Relaxed surfaces of Sc4HfN4 (R-3m)

Miller indices refer to the conventional cell with roughly a = 3.2 Å, c = 39.4 Å. A slab's termination, or an adsorbate's site, needn't be the most stable one. Unless it was free, the lattice is the bulk crystal's, which may come from another functional.

A (0001) slab (1 Hf, 4 N and 4 Sc atoms), relaxed in r2SCAN+rVV10:
9
Lattice="3.1932 0 0 -1.5966 2.7654 0 0 0 25.1672" pbc="T T F"
Sc 0 0 7.467
N 0 1.844 8.671
Sc 1.597 0.922 9.962
N 0 0 11.332
Hf 0 1.844 12.584
N 1.597 0.922 13.835
Sc 0 0 15.205
N 0 1.844 16.496
Sc 1.597 0.922 17.701

A (10-17) slab (5 Hf, 20 N and 20 Sc atoms), relaxed in r2SCAN+rVV10:
45
Lattice="3.1932 0 0 -1.5966 14.5931 0 0 0 27.0401" pbc="T T F"
Sc 0 7.383 7.481
N 1.597 8.728 7.778
Sc 0 10.31 8.171
N 1.597 11.875 8.344
Hf 0 13.332 8.719
N 0 0.296 8.87
Sc 1.597 1.858 9.145
N 0 3.436 9.322
Sc 1.597 4.857 9.447
Sc 1.597 8.365 9.983
N 0 9.867 10.3
Sc 1.597 11.409 10.603
N 0 13.042 10.789
Hf 1.597 14.586 11.116
N 1.597 1.536 11.285
Sc 0 3.151 11.545
N 1.597 4.755 11.705
Sc 0 6.178 12.052
Sc 0 9.599 12.485
N 1.597 11.058 12.826
Sc 0 12.656 13.041
N 1.597 14.255 13.293
Hf 1.597 1.223 13.52
N 0 2.783 13.747
Sc 1.597 4.382 13.999
N 0 5.981 14.215
Sc 1.597 7.44 14.555
Sc 1.597 10.861 14.988
N 0 12.284 15.335
Sc 1.597 13.888 15.495
N 1.597 0.909 15.755
Hf 0 2.453 15.924
N 1.597 3.997 16.251
Sc 0 5.63 16.437
N 1.597 7.172 16.74
Sc 0 8.674 17.057
Sc 0 12.182 17.593
N 1.597 13.602 17.718
Sc 1.597 0.588 17.895
N 0 2.149 18.17
Hf 1.597 3.707 18.321
N 0 5.164 18.696
Sc 1.597 6.729 18.869
N 0 8.31 19.262
Sc 1.597 9.655 19.559

A (10-14) slab (4 Hf, 16 N and 16 Sc atoms), relaxed in r2SCAN+rVV10:
36
Lattice="3.1932 0 0 0 13.5985 0 0 0 27.3266" pbc="T T F"
Sc 0 7.476 8.295
N 1.597 8.766 8.589
Sc 0 10.322 9.097
N 1.597 11.825 9.398
Hf 0 13.237 9.902
N 1.597 1.143 10.197
Sc 0 2.632 10.627
Sc 1.597 8.308 10.818
N 1.597 4.135 10.969
Sc 0 5.507 11.239
N 0 9.733 11.202
Sc 1.597 11.206 11.637
N 0 12.756 11.944
Hf 1.597 0.639 12.414
N 0 2.127 12.741
Sc 1.597 3.656 13.153
Sc 0 9.294 13.413
N 0 5.168 13.493
N 1.597 10.68 13.833
Sc 1.597 6.553 13.913
Sc 0 12.192 14.173
N 1.597 0.123 14.585
Hf 0 1.61 14.913
N 1.597 3.092 15.382
Sc 0 4.642 15.69
N 1.597 6.115 16.125
Sc 1.597 10.341 16.088
N 0 11.713 16.358
Sc 0 7.539 16.509
Sc 1.597 13.216 16.699
N 0 1.106 17.129
Hf 1.597 2.611 17.425
N 0 4.022 17.928
Sc 1.597 5.526 18.23
N 0 7.082 18.738
Sc 1.597 8.372 19.032
